Relaxed structures: In0.0625Ga0.9375N/In0.25Al0.1875Ga0.5625N on GaN(10−10)

Each layer is strained to the substrate's lattice, and an alloy is one quasirandom cell.

A superlattice of the two layers (Al6Ga48In10N64), relaxed in r2SCAN:
128
Lattice="10.362 0 0 0 6.364 0 0 0 22.6055" pbc="T T T"
N 0.622 1.712 0.849
N 0.56 4.64 0.826
Ga 9.064 1.618 0.911
Ga 3.923 4.738 0.916
Ga 9 4.746 0.876
N 5.886 4.789 0.857
Ga 3.869 1.632 0.961
N 5.795 1.608 1.093
N 8.435 0.002 1.838
In 1.278 6.341 1.818
Ga 1.279 3.192 1.862
N 3.233 3.205 1.906
Ga 6.46 3.218 1.904
N 8.399 3.183 1.868
N 3.389 6.348 1.856
Ga 6.464 6.356 1.894
Ga 9.028 0.001 3.723
N 0.651 3.186 3.713
Ga 3.867 3.191 3.743
N 5.817 3.205 3.74
Ga 9.057 3.186 3.712
Ga 3.904 6.362 3.732
N 5.851 6.354 3.742
N 0.598 0 3.803
Ga 6.466 1.601 4.645
N 8.407 1.602 4.645
Ga 1.278 1.588 4.653
N 3.24 1.588 4.659
Ga 1.275 4.78 4.661
N 3.235 4.782 4.67
Ga 6.471 4.774 4.671
N 8.411 4.767 4.651
N 0.595 1.511 6.449
Ga 3.911 1.583 6.5
N 5.858 1.587 6.494
Ga 9.027 1.579 6.499
Ga 3.91 4.784 6.506
N 5.855 4.782 6.507
Ga 9.03 4.787 6.505
N 0.595 4.855 6.455
Ga 1.28 0.002 7.417
N 3.241 0.003 7.429
Ga 6.47 0.002 7.442
Ga 6.474 3.184 7.431
N 8.408 0.002 7.46
In 1.28 3.181 7.508
N 3.394 3.182 7.457
N 8.443 3.182 7.468
Ga 3.874 0 9.274
Ga 3.918 3.182 9.326
N 5.863 3.185 9.27
N 0.65 6.362 9.261
N 5.826 6.362 9.281
Ga 9.059 6.362 9.301
Ga 9.026 3.182 9.355
N 0.596 3.182 9.506
N 3.234 1.576 10.216
Ga 6.471 1.593 10.192
N 3.24 4.789 10.222
Ga 6.468 4.77 10.213
Ga 1.282 1.545 10.266
N 8.415 1.57 10.265
Ga 1.284 4.817 10.271
N 8.415 4.791 10.271
N 5.8 1.681 11.98
N 5.81 4.683 12.027
N 0.646 1.421 12.081
Ga 3.872 1.568 12.06
Ga 9.08 1.554 12.108
Ga 3.874 4.795 12.071
Ga 9.078 4.798 12.116
N 0.646 4.936 12.087
N 3.321 3.18 12.914
Ga 6.513 3.158 12.989
N 3.226 0.001 13.13
In 6.437 0.02 13.079
In 1.23 3.177 13.054
N 8.493 3.174 13.064
Al 1.303 6.363 13.088
N 8.542 6.36 13.128
N 0.719 0.004 14.916
N 6.015 3.04 14.863
In 3.898 3.158 14.928
Al 3.794 0.019 14.994
Ga 9.143 0.007 14.975
N 5.659 0.147 15.024
Ga 9.048 3.148 14.98
N 0.628 3.166 15.07
Al 6.482 1.564 15.904
N 8.386 1.552 15.933
Ga 1.269 4.774 15.939
In 6.485 4.801 15.92
N 8.596 4.779 15.94
N 3.183 1.484 15.984
Ga 1.267 1.58 15.953
N 3.218 4.875 15.963
N 5.842 1.516 17.687
Ga 3.886 1.586 17.789
Ga 9.056 1.601 17.79
N 0.621 1.72 17.764
N 0.68 4.647 17.777
Ga 9.117 4.746 17.816
Ga 3.828 4.777 17.82
N 5.743 4.86 17.864
N 3.316 0.02 18.703
Al 1.302 3.172 18.739
In 1.228 0.015 18.817
Ga 6.501 0.002 18.751
N 3.223 3.166 18.838
N 8.538 3.177 18.797
N 8.486 6.355 18.776
In 6.429 3.174 18.855
N 0.713 3.183 20.55
Ga 9.137 3.19 20.65
N 6.005 6.257 20.626
Al 3.785 3.2 20.713
In 3.888 6.347 20.709
Ga 9.039 6.34 20.698
N 5.65 3.329 20.806
N 0.625 6.352 20.842
Ga 1.26 1.644 21.643
N 8.581 1.614 21.628
Ga 1.254 4.711 21.646
N 8.374 4.73 21.613
Al 6.481 4.77 21.642
In 6.477 1.627 21.713
N 3.216 1.718 21.718
N 3.176 4.648 21.726
